Relaxed point defects in CuAlSSe (Cc)

Each is one defect in a periodic cell, named by the atoms that it adds and removes. Nearby atoms may have rearranged, and its site needn't be the most stable one. Unless it was free, the lattice is the bulk crystal's, which may come from another functional.

Cu in place of one Al atom (Al11Cu13S12Se12, charge -1, atomic moments summing to 0.9 μB), relaxed in r2SCAN:
48
Lattice="3.826 -7.6982 5.3579 -3.826 -7.6982 -5.3579 7.7221 -3.8491 -5.4083" pbc="T T T"
S 2.905 -10.558 -9.423
Cu 2.825 -12.399 -8.053
Al 2.931 -8.721 -8.058
Se 4.858 -12.512 -6.713
S 4.801 -8.691 -6.739
Se 0.988 -8.622 -6.739
Cu 4.743 -14.566 -5.382
Cu 0.889 -10.629 -5.426
Al 4.882 -10.518 -5.397
Cu 4.718 -6.856 -5.36
Cu 1.103 -6.629 -5.362
Se 6.783 -14.438 -4.062
S 6.751 -10.52 -4.09
Se 6.796 -6.724 -4.067
S 2.892 -14.396 -4.041
Se 2.913 -10.56 -4.043
S -0.947 -10.534 -4.015
Se -0.931 -6.733 -4.032
S 2.925 -6.71 -4.009
Cu 2.83 -16.279 -2.705
Al 3 -12.542 -2.695
Cu -1.032 -12.393 -2.671
Cu 6.625 -12.359 -2.743
Al 6.822 -8.7 -2.73
Al -0.908 -8.645 -2.704
Cu 2.818 -8.52 -2.665
Al 2.98 -4.916 -2.719
Cu -1.084 -4.748 -2.688
S 4.82 -12.555 -1.421
Se 1.004 -12.53 -1.35
Se 8.684 -12.519 -1.395
S 8.655 -8.714 -1.384
Se 0.995 -4.799 -1.364
S 0.943 -8.715 -1.35
Se 4.866 -8.663 -1.346
S 4.806 -4.834 -1.342
Cu 4.708 -10.759 -0.065
Cu 0.888 -14.595 0.047
Al 1.021 -10.556 -0.015
Al 8.719 -10.555 -0.035
Cu 0.877 -6.844 -0.032
Al 4.889 -6.676 -0.012
Al 1.054 -2.839 -0.008
S 2.87 -10.565 1.321
Se 6.738 -10.608 1.303
Se 2.902 -6.739 1.325
Al 2.933 -8.726 2.664
S 4.776 -8.709 3.993

Al in place of one S atom (Al13Cu12S11Se12, charge +1), relaxed in r2SCAN:
48
Lattice="3.826 -7.6982 5.3579 -3.826 -7.6982 -5.3579 7.7221 -3.8491 -5.4083" pbc="T T T"
S 2.914 -10.567 -9.471
Cu 2.815 -12.331 -8.021
Se 0.88 -8.724 -6.932
S 4.783 -8.763 -6.833
Se 4.88 -12.489 -6.74
Cu 5.167 -6.901 -5.726
Al 1.069 -6.757 -5.61
Cu 4.729 -14.541 -5.398
Al 4.91 -10.533 -5.404
Cu 0.852 -10.504 -5.312
Al 3.151 -6.821 -4.157
Se 6.753 -14.398 -4.076
Se 2.921 -10.459 -4.062
S 6.738 -10.506 -4.074
Se -0.87 -6.68 -4.101
S 2.907 -14.355 -4.029
S -0.993 -10.486 -4.005
Se 6.768 -6.677 -4.017
Al 6.736 -16.415 -2.811
Al 2.916 -12.49 -2.724
Cu 6.584 -12.358 -2.748
Cu -1.069 -12.344 -2.68
Al 6.838 -8.699 -2.719
Al -0.893 -8.62 -2.724
Cu -1.045 -4.677 -2.682
Al 3.131 -4.872 -2.517
Cu 2.904 -8.732 -2.448
S 4.748 -12.487 -1.435
Se 8.63 -12.493 -1.422
Se 0.959 -12.447 -1.365
S 8.651 -8.696 -1.375
S 0.943 -8.619 -1.348
Se 4.922 -8.594 -1.291
Se 1.002 -4.757 -1.349
S 4.921 -4.707 -1.173
Cu 0.882 -14.503 -0.022
Cu 4.665 -10.682 -0.045
Al 1.001 -10.487 -0.012
Al 8.687 -10.534 -0.027
Cu 0.86 -6.767 -0.004
Al 4.893 -6.601 0.044
Al 1.026 -2.787 -0.02
Se 6.702 -10.696 1.29
S 2.844 -10.512 1.318
Se 2.885 -6.683 1.331
Cu 6.468 -8.592 2.516
Al 2.915 -8.67 2.643
S 4.736 -8.661 3.993

Al in place of one S atom (Al13Cu12S11Se12, charge +3), relaxed in r2SCAN:
48
Lattice="3.826 -7.6982 5.3579 -3.826 -7.6982 -5.3579 7.7221 -3.8491 -5.4083" pbc="T T T"
S 2.924 -10.556 -9.42
Cu 2.82 -12.338 -8.022
S 4.77 -8.765 -6.764
Se 0.965 -8.686 -6.773
Se 4.859 -12.538 -6.75
Cu 5.187 -6.909 -5.677
Al 0.855 -6.684 -5.527
Cu 4.734 -14.566 -5.392
Cu 0.83 -10.66 -5.389
Al 4.931 -10.6 -5.407
S 2.893 -14.386 -4.065
Se 6.748 -14.398 -4.066
Se 2.888 -10.603 -4.124
S 6.739 -10.552 -4.066
S -0.975 -10.547 -4.021
Al 3.416 -7.151 -4.015
Se -0.93 -6.688 -3.987
Se 6.794 -6.69 -3.994
Al 6.763 -16.384 -2.791
Al 2.922 -12.573 -2.693
Cu -1.048 -12.381 -2.66
Cu 6.63 -12.385 -2.724
Al -0.901 -8.715 -2.694
Al 6.867 -8.741 -2.732
Al 2.949 -4.688 -2.58
Cu -1.094 -4.639 -2.631
Cu 2.836 -8.949 -2.472
S 4.793 -12.502 -1.394
Se 8.658 -12.514 -1.392
S 8.659 -8.705 -1.376
Se 4.865 -8.595 -1.386
Se 0.975 -12.494 -1.338
S 0.935 -8.676 -1.336
Se 0.949 -4.812 -1.329
S 4.819 -4.806 -1.348
Cu 0.869 -14.527 0.001
Cu 4.656 -10.664 -0.047
Al 1.007 -10.531 0.018
Al 8.75 -10.536 -0.044
Cu 0.856 -6.84 0.013
Al 4.843 -6.631 0.029
Al 1.036 -2.803 -0.018
Se 6.718 -10.581 1.255
S 2.858 -10.523 1.336
Se 2.869 -6.699 1.334
Cu 6.56 -8.559 2.601
Al 2.933 -8.677 2.658
S 4.771 -8.672 4.01

Al in place of one S atom (Al13Cu12S11Se12, charge -1), loosely relaxed in r2SCAN:
48
Lattice="3.826 -7.6982 5.3579 -3.826 -7.6982 -5.3579 7.7221 -3.8491 -5.4083" pbc="T T T"
S 2.858 -10.575 -9.486
Al 2.954 -8.742 -8.14
Cu 2.799 -12.335 -8.016
S 4.887 -8.784 -6.942
Se 0.929 -8.709 -6.906
Se 4.852 -12.501 -6.719
Cu 4.99 -6.982 -5.53
Cu 4.74 -14.583 -5.429
Al 4.898 -10.477 -5.43
Al 1.015 -6.768 -5.435
Cu 1.01 -10.497 -5.29
Al 3.161 -7.036 -4.189
Se 6.766 -14.442 -4.096
S 6.75 -10.5 -4.091
Se -1.038 -6.731 -4.143
S 2.922 -14.389 -4.039
S -0.904 -10.482 -4.022
Se 3.01 -10.4 -3.982
Se 6.878 -6.633 -4.046
Al 2.966 -12.477 -2.777
Cu 6.624 -12.366 -2.753
Al 6.785 -8.648 -2.77
Cu -0.973 -4.682 -2.824
Cu -1.109 -12.328 -2.67
Al -0.938 -8.624 -2.725
Al 3.019 -5.102 -2.444
Cu 2.709 -7.469 -1.874
Se 8.694 -12.575 -1.465
S 4.765 -12.566 -1.439
Se 0.975 -12.479 -1.415
S 8.597 -8.76 -1.386
S 0.867 -8.675 -1.337
Se 4.865 -8.623 -1.315
Se 0.925 -4.674 -1.317
S 4.887 -4.698 -1.194
Cu 0.772 -14.552 -0.087
Cu 4.732 -10.739 -0.076
Al 8.646 -10.638 -0.061
Cu 0.907 -6.748 -0.055
Al 0.996 -10.538 -0.042
Al 4.94 -6.615 -0.02
Al 1.084 -2.725 0.003
S 2.865 -10.508 1.235
Se 6.711 -10.874 1.31
Se 2.927 -6.674 1.306
Cu 6.57 -8.692 2.483
Al 2.927 -8.691 2.597
S 4.775 -8.669 3.909

Al in place of one S atom (Al13Cu12S11Se12, charge -3), loosely relaxed in r2SCAN:
48
Lattice="3.826 -7.6982 5.3579 -3.826 -7.6982 -5.3579 7.7221 -3.8491 -5.4083" pbc="T T T"
S 2.873 -10.547 -9.481
Al 2.948 -8.749 -8.09
Cu 2.767 -12.366 -8.046
S 4.83 -8.67 -6.844
Se 1.022 -8.605 -6.756
Se 4.798 -12.433 -6.725
Cu 4.738 -14.503 -5.429
Cu 0.978 -10.594 -5.383
Al 4.856 -10.416 -5.404
Al 1.819 -6.744 -5.169
Cu 4.333 -6.585 -5.188
S 2.894 -14.438 -4.066
Se 6.766 -14.449 -4.074
S 6.741 -10.457 -4.106
Se -0.904 -6.743 -4.096
Se 6.832 -6.639 -4.117
Se 2.961 -10.638 -3.97
S -0.917 -10.489 -4.034
Al 3.438 -7.906 -3.465
Al 3.262 -5.356 -3.208
Al 6.831 -8.609 -2.781
Al 3.06 -12.631 -2.689
Cu -1.001 -12.375 -2.731
Cu 6.624 -12.318 -2.749
Al -0.982 -8.638 -2.716
Cu 1.447 -6.988 -2.724
Cu -1.011 -4.737 -2.714
Se 8.717 -12.457 -1.469
S 4.846 -12.632 -1.368
Se 1.024 -12.511 -1.375
S 8.685 -8.649 -1.448
Se 1.056 -4.651 -1.435
Se 4.94 -8.676 -1.319
S 4.784 -4.764 -1.325
S 0.749 -8.706 -1.243
Al 8.672 -10.499 -0.092
Cu 0.856 -6.666 -0.149
Al 4.922 -6.605 -0.094
Cu 0.851 -14.553 0.007
Cu 4.772 -10.798 -0.029
Al 1.01 -10.557 -0.008
Al 1.075 -2.792 -0.029
Se 2.925 -6.708 1.248
Se 6.786 -10.649 1.304
S 2.881 -10.523 1.272
Al 2.968 -8.675 2.603
Cu 6.67 -8.622 2.624
S 4.794 -8.654 3.947

Al in place of one S atom (Al13Cu12S11Se12, charge +2, atomic moments summing to 0.5 μB), relaxed in r2SCAN:
48
Lattice="3.826 -7.6982 5.3579 -3.826 -7.6982 -5.3579 7.7221 -3.8491 -5.4083" pbc="T T T"
S 2.922 -10.547 -9.454
Cu 2.821 -12.323 -8.034
Se 0.916 -8.695 -6.862
S 4.779 -8.745 -6.809
Se 4.871 -12.5 -6.75
Cu 5.171 -6.889 -5.704
Al 0.972 -6.71 -5.561
Cu 4.731 -14.541 -5.401
Cu 0.848 -10.573 -5.352
Al 4.921 -10.548 -5.413
Se 6.753 -14.385 -4.079
Se 2.907 -10.52 -4.096
S 6.74 -10.514 -4.077
Al 3.239 -6.943 -4.114
Se -0.906 -6.673 -4.06
S 2.903 -14.354 -4.049
S -0.982 -10.502 -4.018
Se 6.783 -6.67 -4.015
Al 6.746 -16.387 -2.807
Al 2.924 -12.519 -2.705
Cu 6.604 -12.357 -2.745
Cu -1.058 -12.347 -2.677
Al -0.895 -8.652 -2.714
Al 6.848 -8.703 -2.73
Cu -1.066 -4.655 -2.673
Al 3.047 -4.764 -2.555
Cu 2.885 -8.815 -2.478
Se 0.967 -12.453 -1.359
S 4.775 -12.481 -1.412
Se 8.638 -12.489 -1.409
S 8.655 -8.686 -1.382
S 0.947 -8.627 -1.354
Se 4.895 -8.581 -1.333
Se 0.978 -4.769 -1.348
S 4.878 -4.742 -1.261
Cu 0.87 -14.496 -0.03
Cu 4.671 -10.658 -0.042
Al 1.007 -10.491 -0.006
Al 8.72 -10.518 -0.041
Cu 0.861 -6.784 -0.002
Al 4.871 -6.602 0.035
Al 1.033 -2.782 -0.022
Se 6.715 -10.62 1.274
S 2.852 -10.504 1.321
Se 2.879 -6.679 1.331
Al 2.92 -8.664 2.647
Cu 6.511 -8.56 2.553
S 4.75 -8.654 3.995

Al in place of one S atom (Al13Cu12S11Se12, charge -2, atomic moments summing to 0.5 μB), loosely relaxed in r2SCAN:
48
Lattice="3.826 -7.6982 5.3579 -3.826 -7.6982 -5.3579 7.7221 -3.8491 -5.4083" pbc="T T T"
S 2.888 -10.554 -9.457
Al 2.959 -8.742 -8.078
Se 1.008 -8.613 -6.769
S 4.831 -8.647 -6.791
Se 4.815 -12.466 -6.738
Cu 4.749 -14.524 -5.418
Cu 0.983 -10.587 -5.377
Al 4.912 -10.462 -5.441
Al 1.7 -6.73 -5.217
Cu 4.288 -6.638 -5.221
Se 6.773 -14.451 -4.067
S 2.901 -14.39 -4.057
S 6.765 -10.49 -4.107
Se -0.924 -6.743 -4.106
Se 6.83 -6.675 -4.122
S -0.915 -10.514 -4.046
Se 2.998 -10.507 -3.992
Al 3.382 -7.827 -3.406
Al 3.285 -5.331 -3.123
Al 6.876 -8.639 -2.783
Al 3.053 -12.553 -2.691
Cu -1.004 -12.392 -2.734
Cu 6.639 -12.338 -2.748
Al -0.969 -8.662 -2.733
Cu 1.383 -6.875 -2.721
Cu -1.019 -4.74 -2.701
Cu 6.599 -4.699 -2.701
S 4.848 -12.596 -1.369
Se 1.027 -12.503 -1.386
Se 8.708 -12.484 -1.441
Se 4.918 -8.652 -1.386
S 8.699 -8.672 -1.427
Se 1.062 -4.671 -1.434
S 0.776 -8.717 -1.28
S 4.804 -4.76 -1.312
Al 8.694 -10.518 -0.075
Cu 0.87 -6.697 -0.138
Al 4.919 -6.61 -0.079
Cu 0.832 -14.558 -0.015
Cu 4.771 -10.745 -0.05
Al 1.01 -10.555 -0.008
Al 1.078 -2.801 -0.031
Se 6.784 -10.689 1.301
S 2.884 -10.541 1.27
Se 2.926 -6.735 1.264
Al 2.961 -8.708 2.617
Cu 6.66 -8.604 2.603
S 4.797 -8.669 3.945

Al in place of one S atom (Al13Cu12S11Se12, charge -4, atomic moments summing to 0.4 μB), relaxed in r2SCAN:
48
Lattice="3.826 -7.6982 5.3579 -3.826 -7.6982 -5.3579 7.7221 -3.8491 -5.4083" pbc="T T T"
S 2.84 -10.526 -9.498
Al 2.968 -8.733 -8.105
Cu 2.833 -12.323 -8.001
S 4.852 -8.562 -6.9
Se 1.048 -8.64 -6.748
Se 4.786 -12.218 -6.601
Cu 4.692 -14.406 -5.527
Cu 0.901 -10.639 -5.373
Cu 4.347 -6.488 -5.339
Al 1.858 -6.78 -5.153
Al 4.842 -9.962 -5.045
Se 6.827 -6.557 -4.151
Se 6.729 -14.448 -4.117
S 6.863 -10.557 -4.126
Se -0.881 -6.767 -4.096
S 2.915 -14.467 -4.032
S -0.969 -10.477 -4.006
Se 2.826 -10.721 -3.903
Al 3.747 -7.988 -3.562
Al 3.343 -5.456 -3.245
Al 6.554 -8.641 -2.961
Cu 6.613 -12.376 -2.76
Cu -1.097 -12.35 -2.677
Al -1.092 -8.612 -2.662
Cu 1.681 -7.162 -2.735
Cu -0.977 -4.752 -2.742
Al 3.02 -12.668 -2.644
Se 8.74 -12.367 -1.522
S 8.514 -8.59 -1.513
S 4.844 -12.664 -1.354
Se 1.077 -4.711 -1.447
Se 0.971 -12.552 -1.339
S 0.753 -8.749 -1.311
S 4.79 -4.793 -1.34
Se 4.895 -8.699 -1.207
Cu 0.951 -6.75 -0.19
Al 8.646 -10.406 -0.141
Al 4.948 -6.606 -0.062
Cu 4.767 -10.852 0.011
Al 0.993 -10.566 -0.02
Al 1.063 -2.842 -0.039
Cu 0.857 -14.606 0.053
Se 6.804 -10.717 1.301
S 2.862 -10.523 1.271
Se 2.952 -6.674 1.273
Al 2.993 -8.665 2.584
Cu 6.697 -8.677 2.623
S 4.805 -8.686 3.943

Al in place of one Se atom (Al13Cu12S12Se11, charge +1), relaxed in r2SCAN:
48
Lattice="3.826 -7.6982 5.3579 -3.826 -7.6982 -5.3579 7.7221 -3.8491 -5.4083" pbc="T T T"
S 2.951 -10.649 -9.409
Cu 2.908 -12.483 -8.025
S 4.656 -8.668 -6.957
Se 0.935 -8.725 -6.597
Se 5.066 -12.62 -6.542
Al 4.872 -10.432 -5.513
Cu 4.78 -6.926 -5.496
Al 1.045 -6.698 -5.361
Cu 0.873 -10.779 -5.301
Cu 4.699 -15.468 -4.48
Al 6.459 -13.906 -4.523
S 6.76 -10.449 -4.157
Se 2.957 -10.535 -4.086
Se 6.79 -6.727 -4.106
S 2.95 -6.609 -4.14
S 2.785 -14.328 -4.011
S -0.977 -10.527 -3.999
Se -0.941 -6.677 -4.038
Al 6.476 -16.366 -2.911
Cu 2.979 -8.453 -2.838
Cu 2.864 -16.225 -2.716
Al 2.904 -12.476 -2.702
Cu 6.61 -12.107 -2.664
Al -0.807 -8.653 -2.714
Al 6.885 -8.651 -2.7
Al 2.972 -4.83 -2.726
Cu -1.108 -4.609 -2.711
Cu -1.025 -12.361 -2.628
Se 8.685 -12.568 -1.501
S 1.126 -8.529 -1.544
S 4.807 -12.595 -1.439
Se 4.898 -8.646 -1.388
S 4.821 -4.84 -1.389
Se 0.978 -4.741 -1.412
Se 0.992 -12.378 -1.286
S 8.696 -8.719 -1.29
Cu 4.803 -10.73 -0.111
Al 8.792 -10.645 -0.068
Al 1.109 -10.256 -0.079
Cu 0.884 -6.802 -0.08
Al 4.828 -6.666 -0.056
Cu 0.867 -14.5 -0.043
Al 1.057 -2.794 -0.038
S 2.952 -10.493 1.247
Se 6.799 -10.558 1.27
Se 2.876 -6.669 1.317
Al 2.988 -8.678 2.599
S 4.791 -8.65 3.979

Al in place of one Se atom (Al13Cu12S12Se11, charge +3), relaxed in r2SCAN:
48
Lattice="3.826 -7.6982 5.3579 -3.826 -7.6982 -5.3579 7.7221 -3.8491 -5.4083" pbc="T T T"
S 2.987 -10.566 -9.496
Cu 2.79 -12.346 -8.1
Al 2.898 -9.277 -7.708
S 4.827 -8.67 -6.774
Se 0.901 -8.609 -6.78
Se 5.034 -12.46 -6.663
Cu 4.473 -14.5 -5.542
Cu 0.913 -10.651 -5.447
Cu 4.768 -6.844 -5.376
Al 1.085 -6.683 -5.359
Al 4.898 -10.401 -5.334
Al 6.665 -13.189 -4.713
S -0.928 -10.575 -4.066
Se 2.914 -10.565 -4.06
S 6.783 -10.488 -4.061
Se -0.905 -6.706 -4.052
S 2.924 -6.682 -4.062
Se 6.806 -6.706 -4.053
S 2.855 -14.399 -4.028
Al -0.782 -8.715 -2.822
Cu 2.92 -8.516 -2.752
Al 2.912 -12.546 -2.72
Cu -1.033 -12.397 -2.708
Al 2.955 -4.863 -2.695
Cu -1.007 -4.702 -2.683
Al 6.874 -8.609 -2.635
Cu 6.601 -12.106 -2.503
S 4.758 -12.578 -1.391
Se 8.68 -12.538 -1.418
S 1.042 -8.687 -1.448
Se 4.872 -8.672 -1.353
S 4.816 -4.847 -1.373
Se 0.96 -12.528 -1.347
S 8.735 -8.685 -1.337
Se 0.988 -4.853 -1.337
Cu 0.956 -14.589 -0.054
Cu 4.748 -10.739 -0.054
Al 1.193 -10.531 -0.115
Al 8.708 -10.57 -0.028
Cu 0.833 -6.961 -0.022
Al 4.84 -6.682 -0.031
Al 1.047 -2.861 -0.032
S 2.905 -10.57 1.323
Se 6.75 -10.597 1.308
Se 2.875 -6.731 1.315
Al 2.952 -8.706 2.634
Cu 6.52 -8.576 2.595
S 4.756 -8.725 3.995

Al in place of one Se atom (Al13Cu12S12Se11, charge -1, atomic moments summing to 0.9 μB), loosely relaxed in r2SCAN:
48
Lattice="3.826 -7.6982 5.3579 -3.826 -7.6982 -5.3579 7.7221 -3.8491 -5.4083" pbc="T T T"
S 2.968 -10.605 -9.413
Cu 2.937 -12.41 -8.011
S 4.724 -8.683 -6.851
Se 4.976 -12.555 -6.661
Se 0.99 -8.7 -6.635
Al 4.906 -10.478 -5.506
Cu 4.785 -6.873 -5.484
Al 1.046 -6.684 -5.392
Cu 0.892 -10.742 -5.328
Cu 4.685 -15.464 -4.626
Al 6.551 -14.076 -4.235
Se 2.969 -10.563 -4.083
S 6.754 -10.444 -4.141
Se 6.788 -6.689 -4.101
S 2.937 -6.615 -4.126
S 2.784 -14.349 -4.037
S -0.971 -10.523 -4.024
Se -0.927 -6.683 -4.047
Al 6.61 -16.259 -2.947
Al 6.848 -8.663 -2.754
Cu 2.916 -8.475 -2.824
Cu 2.877 -16.219 -2.705
Al 2.957 -12.513 -2.713
Cu -1.01 -12.369 -2.655
Cu 6.618 -12.207 -2.698
Al -0.85 -8.654 -2.699
Al 2.975 -4.817 -2.742
Cu -1.109 -4.621 -2.695
S 1.077 -8.601 -1.512
S 4.793 -12.531 -1.368
Se 8.686 -12.504 -1.448
Se 1.022 -12.428 -1.351
S 8.66 -8.718 -1.39
Se 4.873 -8.63 -1.402
S 4.814 -4.832 -1.4
Se 0.992 -4.748 -1.405
Cu 0.873 -14.505 -0.053
Al 8.826 -10.557 -0.06
Cu 0.865 -6.831 -0.089
Al 4.826 -6.658 -0.058
Cu 4.772 -10.671 -0.043
Al 0.991 -10.374 -0.026
Al 1.046 -2.791 -0.036
S 2.917 -10.497 1.267
Se 6.812 -10.542 1.269
Se 2.865 -6.69 1.299
Al 2.945 -8.693 2.614
S 4.784 -8.664 3.962

Al in place of one Se atom (Al13Cu12S12Se11, charge -3), loosely relaxed in r2SCAN:
48
Lattice="3.826 -7.6982 5.3579 -3.826 -7.6982 -5.3579 7.7221 -3.8491 -5.4083" pbc="T T T"
S 3.027 -10.627 -9.332
Cu 2.885 -12.43 -7.975
Se 4.919 -12.606 -6.709
Se 1.047 -8.688 -6.677
S 4.819 -8.746 -6.698
Al 4.926 -10.588 -5.451
Cu 4.754 -6.809 -5.494
Cu 0.903 -10.709 -5.374
Al 1.059 -6.71 -5.4
Cu 4.865 -15.279 -5.126
S 2.864 -14.449 -4.084
Se 2.967 -10.647 -4.065
S -0.965 -10.533 -4.053
S 6.739 -10.51 -4.098
S 2.928 -6.658 -4.082
Se 6.768 -6.678 -4.113
Al 6.516 -14.076 -4.019
Se -0.904 -6.735 -4.017
Al 6.881 -16.203 -2.982
Cu -0.943 -12.421 -2.758
Al 6.774 -8.687 -2.839
Cu 2.865 -8.539 -2.788
Al 3.027 -12.624 -2.718
Al -0.851 -8.707 -2.665
Al 2.977 -4.832 -2.736
Cu 2.832 -16.218 -2.605
Cu 6.596 -12.279 -2.59
Cu -1.091 -4.677 -2.647
S 8.647 -8.775 -1.642
S 1.045 -8.733 -1.467
Se 1.041 -12.545 -1.406
Se 4.863 -8.662 -1.396
S 4.796 -4.876 -1.364
Se 1.015 -4.802 -1.362
Se 8.668 -12.35 -1.292
S 4.739 -12.474 -1.221
Cu 0.817 -6.939 -0.086
Cu 0.882 -14.545 -0.022
Al 4.849 -6.713 -0.015
Al 1.032 -2.818 -0.029
Al 0.791 -10.595 0.107
Cu 4.722 -10.619 0.11
Al 8.888 -10.284 0.072
Se 6.811 -10.529 1.334
Se 2.852 -6.777 1.273
S 2.838 -10.529 1.351
Al 2.836 -8.728 2.686
S 4.734 -8.704 3.98

Al in place of one Se atom (Al13Cu12S12Se11, charge +2, atomic moments summing to 0.5 μB), loosely relaxed in r2SCAN:
48
Lattice="3.826 -7.6982 5.3579 -3.826 -7.6982 -5.3579 7.7221 -3.8491 -5.4083" pbc="T T T"
S 2.98 -10.556 -9.517
Cu 2.9 -12.329 -8.056
Al 2.914 -9.278 -7.716
S 4.848 -8.727 -6.761
Se 0.918 -8.593 -6.782
Se 4.986 -12.515 -6.702
Cu 4.467 -14.53 -5.483
Cu 0.956 -10.641 -5.456
Al 4.97 -10.515 -5.351
Cu 4.79 -6.87 -5.41
Al 1.069 -6.665 -5.347
Al 6.482 -13.955 -4.236
Se 2.96 -10.558 -4.081
S -0.906 -10.537 -4.082
S 6.829 -10.517 -4.062
S 2.938 -6.667 -4.093
Se 6.808 -6.692 -4.071
S 2.795 -14.383 -4.02
Se -0.916 -6.709 -4.038
Al -0.787 -8.708 -2.755
Cu 2.898 -8.504 -2.769
Al 2.892 -12.517 -2.72
Cu -1.026 -12.347 -2.708
Al 6.861 -8.642 -2.707
Al 2.968 -4.844 -2.73
Cu -1.018 -4.668 -2.712
Cu 6.573 -12.149 -2.548
S 1.056 -8.634 -1.452
S 4.737 -12.555 -1.373
Se 8.675 -12.54 -1.437
S 8.713 -8.678 -1.362
Se 4.876 -8.638 -1.387
Se 1 -4.792 -1.377
S 4.824 -4.829 -1.407
Se 0.962 -12.458 -1.341
Cu 0.958 -14.519 -0.075
Cu 4.744 -10.686 -0.074
Al 8.711 -10.559 -0.058
Al 1.102 -10.436 -0.067
Cu 0.901 -6.842 -0.068
Al 4.818 -6.658 -0.053
Al 1.06 -2.823 -0.033
Se 6.755 -10.569 1.281
S 2.913 -10.533 1.297
Se 2.874 -6.695 1.318
Al 2.955 -8.69 2.617
Cu 6.528 -8.569 2.606
S 4.753 -8.684 3.997

Al in place of one Se atom (Al13Cu12S12Se11, charge -2, atomic moments summing to 0.4 μB), relaxed in r2SCAN:
48
Lattice="3.826 -7.6982 5.3579 -3.826 -7.6982 -5.3579 7.7221 -3.8491 -5.4083" pbc="T T T"
S 3.002 -10.663 -9.419
Cu 2.929 -12.432 -7.985
S 4.725 -8.695 -6.846
Se 4.97 -12.564 -6.661
Se 1.066 -8.68 -6.665
Al 4.922 -10.48 -5.495
Cu 4.767 -6.868 -5.49
Al 1.072 -6.699 -5.381
Cu 0.916 -10.697 -5.341
Cu 4.677 -15.571 -4.623
Al 6.411 -14.004 -4.252
Se 2.989 -10.592 -4.064
S 6.743 -10.422 -4.117
S 2.945 -6.661 -4.072
Se 6.78 -6.688 -4.1
S 2.805 -14.392 -4.031
S -0.953 -10.544 -4.024
Se -0.896 -6.735 -4.02
Al 6.694 -16.226 -3.121
Al 6.835 -8.663 -2.755
Cu 2.871 -8.52 -2.752
Cu 2.903 -16.24 -2.658
Al 3.059 -12.556 -2.705
Cu -0.984 -12.395 -2.652
Cu 6.524 -12.274 -2.74
Al -0.83 -8.698 -2.659
Al 2.989 -4.843 -2.717
Cu -1.092 -4.673 -2.659
Se 1.072 -12.521 -1.392
Se 8.631 -12.485 -1.435
S 1.053 -8.716 -1.422
S 8.66 -8.735 -1.423
Se 4.875 -8.635 -1.371
Se 1.009 -4.795 -1.372
S 4.82 -4.845 -1.363
S 4.783 -12.481 -1.233
Cu 0.91 -14.551 -0.052
Cu 0.845 -6.901 -0.064
Al 8.847 -10.548 -0.043
Al 4.827 -6.675 -0.016
Al 1.05 -2.821 -0.019
Al 0.869 -10.586 0.087
Cu 4.736 -10.616 0.072
Se 6.83 -10.563 1.302
S 2.864 -10.532 1.326
Se 2.855 -6.732 1.319
Al 2.899 -8.729 2.655
S 4.779 -8.715 3.962

Al in place of one Cu atom (Al13Cu11S12Se12, charge +2), relaxed in r2SCAN:
48
Lattice="3.826 -7.6982 5.3579 -3.826 -7.6982 -5.3579 7.7221 -3.8491 -5.4083" pbc="T T T"
S 2.947 -10.537 -9.451
Cu 2.856 -12.413 -8.09
Al 3.016 -8.649 -8.036
Se 4.842 -12.514 -6.721
Se 1.025 -8.692 -6.724
S 4.842 -8.706 -6.724
Cu 4.734 -14.558 -5.391
Cu 0.904 -10.736 -5.372
Al 4.902 -10.541 -5.372
Cu 4.716 -6.865 -5.381
Al 1.116 -6.69 -5.447
S 2.895 -14.416 -4.052
Se 6.763 -14.418 -4.056
S 6.751 -10.55 -4.066
Se 6.758 -6.737 -4.071
S -0.933 -10.57 -4.024
Se 2.915 -10.583 -4.034
Se -0.899 -6.749 -4.003
S 2.874 -6.706 -4.037
Al 3.052 -12.577 -2.765
Cu 2.822 -16.226 -2.671
Cu 6.651 -12.375 -2.703
Al 6.796 -8.716 -2.728
Cu 2.812 -8.549 -2.686
Al 2.981 -4.858 -2.713
Al -0.914 -8.795 -2.622
Cu -1.051 -4.647 -2.642
Se 1.011 -12.492 -1.361
S 4.815 -12.527 -1.354
Se 8.684 -12.524 -1.376
S 0.959 -8.712 -1.359
Se 4.838 -8.667 -1.369
S 8.647 -8.683 -1.396
Se 0.997 -4.812 -1.368
S 4.829 -4.842 -1.398
Al 8.669 -10.525 -0.102
Al 4.898 -6.683 -0.061
Al 0.937 -14.483 -0.002
Cu 4.747 -10.68 -0.006
Cu 0.864 -6.863 -0.004
Al 1.032 -10.474 0.065
Al 1.027 -2.91 0.053
Se 6.772 -10.558 1.336
S 2.901 -10.534 1.343
Se 2.915 -6.709 1.294
Al 2.88 -8.663 2.627
Cu 2.758 -4.723 2.674
S 4.776 -8.672 4.042
